Relaxed surfaces of Cu3Al2 (Cmcm)

Miller indices refer to the conventional cell with roughly a = 13.3 Å, b = 4.5 Å, c = 4.2 Å. A slab's termination, or an adsorbate's site, needn't be the most stable one. Unless it was free, the lattice is the bulk crystal's, which may come from another functional.

A (001) slab (12 Al and 18 Cu atoms), relaxed in r2SCAN:
30
Lattice="4.4436 0 0 2.2218 6.6802 0 0 0 24.7368" pbc="T T F"
Al 1.365 1.406 6.942
Al 3.586 5.274 6.942
Cu 3.606 2.664 7.05
Cu 1.384 4.016 7.05
Cu 3.612 0 7.053
Al 3.099 1.396 9.147
Al 5.321 5.284 9.147
Cu 0.836 0 9.197
Cu 5.299 2.669 9.175
Cu 3.077 4.011 9.175
Cu 3.605 0 11.287
Al 1.332 1.398 11.309
Cu 3.592 2.683 11.299
Cu 1.371 3.997 11.299
Al 3.554 5.282 11.309
Cu 0.838 0 13.45
Al 3.112 1.398 13.428
Cu 5.295 2.683 13.437
Cu 3.073 3.997 13.437
Al 5.333 5.282 13.428
Cu 3.607 0 15.54
Al 1.344 1.396 15.59
Cu 3.588 2.669 15.561
Cu 1.366 4.011 15.561
Al 3.566 5.284 15.59
Cu 0.832 0 17.683
Cu 5.282 2.664 17.687
Cu 3.06 4.016 17.687
Al 3.079 1.406 17.795
Al 5.301 5.274 17.795

A (010) slab (20 Al and 30 Cu atoms), relaxed in r2SCAN with the first 16 atoms held:
50
Lattice="4.2387 0 0 0 13.3604 0 0 0 23.6017" pbc="T T F"
Cu 3.179 0 9.866
Cu 3.179 2.686 9.852
Cu 3.179 10.674 9.852
Cu 1.06 0 11.514
Cu 1.06 2.686 11.528
Cu 1.06 10.674 11.528
Al 1.06 5.284 11.574
Al 1.06 8.077 11.574
Al 3.179 1.396 12.028
Al 3.179 11.964 12.028
Cu 3.179 3.994 12.073
Cu 3.179 6.68 12.088
Cu 3.179 9.366 12.073
Cu 1.06 6.68 13.735
Cu 1.06 3.994 13.75
Cu 1.06 9.366 13.75
Cu 1.06 2.663 7.22
Al 1.06 5.274 7.177
Al 1.06 8.086 7.177
Cu 1.06 10.697 7.22
Cu 1.06 0 7.284
Al 3.179 1.415 7.477
Al 3.179 11.945 7.477
Cu 3.179 4.004 7.579
Cu 3.179 6.68 7.566
Cu 3.179 9.357 7.579
Al 1.06 1.404 9.393
Cu 1.06 3.996 9.355
Cu 1.06 6.68 9.39
Cu 1.06 9.364 9.355
Al 1.06 11.956 9.393
Al 3.179 5.277 9.748
Al 3.179 8.083 9.748
Al 1.06 1.403 13.854
Al 1.06 11.958 13.854
Cu 3.179 0 14.212
Cu 3.179 2.684 14.247
Al 3.179 5.276 14.209
Al 3.179 8.084 14.209
Cu 3.179 10.676 14.247
Cu 1.06 0 16.036
Cu 1.06 2.676 16.023
Cu 1.06 10.684 16.023
Al 1.06 5.265 16.125
Al 1.06 8.096 16.125
Cu 3.179 6.68 16.318
Al 3.179 1.406 16.425
Cu 3.179 4.017 16.381
Cu 3.179 9.343 16.381
Al 3.179 11.954 16.425

A (110) slab (12 Al and 18 Cu atoms), relaxed in r2SCAN with the first 10 atoms held:
30
Lattice="4.2387 0 0 0 7.04 0 0 0 25.9753" pbc="T T F"
Cu 1.06 3.353 11.287
Al 3.179 4.735 11.354
Al 1.06 0.903 12.149
Cu 3.179 2.284 12.217
Al 1.06 5.293 13.031
Cu 3.179 6.78 13.078
Cu 1.06 2.813 13.808
Cu 3.179 4.227 13.912
Cu 1.06 0.26 14.641
Al 3.179 1.747 14.689
Cu 1.06 1.952 7.199
Al 3.179 3.185 7.198
Cu 3.179 0.808 7.963
Al 1.06 6.559 7.954
Al 1.06 3.91 8.76
Cu 3.179 5.327 8.75
Cu 1.06 1.429 9.637
Cu 3.179 2.822 9.748
Al 3.179 0.323 10.418
Cu 1.06 5.897 10.458
Cu 1.06 4.777 15.517
Al 3.179 6.159 15.579
Al 1.06 2.296 16.341
Cu 3.179 3.661 16.373
Cu 3.179 1.08 17.386
Al 1.06 6.671 17.394
Cu 3.179 5.584 18.029
Cu 1.06 4.234 18.059
Cu 1.06 1.825 18.704
Al 3.179 3.155 18.845

A (511) slab (24 Al and 36 Cu atoms), relaxed in r2SCAN:
60
Lattice="6.1411 0 0 -1.8975 10.1695 0 0 0 24.5105" pbc="T T F"
Al 1.257 1.52 7.03
Al 4.152 5.682 7.118
Cu 0.892 9.711 7.139
Al 4.595 1.291 7.152
Cu -0.425 3.565 7.206
Cu 2.489 7.68 7.166
Al 1.415 5.421 7.293
Cu -1.755 9.449 7.311
Cu 3.076 3.379 7.403
Cu -0.132 7.415 7.399
Al 2.548 9.425 9.036
Cu 2.784 1.341 9.141
Cu -0.421 5.39 9.109
Cu 4.113 7.419 9.08
Al 1.234 3.38 9.155
Al -0.21 9.169 9.276
Cu 0.133 1.072 9.403
Al 4.623 3.12 9.408
Cu 3.064 5.119 9.406
Cu 1.456 7.127 9.378
Cu 2.786 3.081 11.126
Cu 1.175 5.098 11.111
Al -0.395 7.077 11.08
Cu 4.09 9.174 11.093
Al 4.428 1.05 11.182
Al 3.028 6.824 11.318
Al 1.707 0.807 11.413
Cu 0.137 2.786 11.399
Cu 4.674 4.805 11.384
Cu 1.46 8.871 11.384
Cu 6 0.739 13.126
Cu 4.397 2.758 13.111
Al 2.827 4.738 13.097
Cu 1.176 6.843 13.126
Al -0.392 8.889 13.192
Al 0.106 4.494 13.328
Cu 3.358 0.447 13.4
Cu 1.747 2.464 13.385
Cu 4.687 6.54 13.418
Al 3.031 8.637 13.43
Cu 1.47 0.426 15.105
Al -0.09 2.424 15.103
Cu 4.401 4.473 15.107
Cu 1.18 8.587 15.133
Al 2.846 6.545 15.235
Cu 4.954 0.154 15.402
Al 3.3 2.165 15.356
Cu 1.749 4.203 15.369
Cu -1.478 8.295 15.43
Al 0.088 6.289 15.475
Cu 1.458 2.166 17.108
Cu 2.768 8.299 17.111
Al 3.118 0.124 17.218
Cu 4.39 6.265 17.199
Cu 4.958 1.98 17.304
Cu 0.146 8.034 17.345
Al -0.062 4.254 17.358
Cu 1.744 6.002 17.371
Al -1.516 10.032 17.393
Al 3.276 4.024 17.481
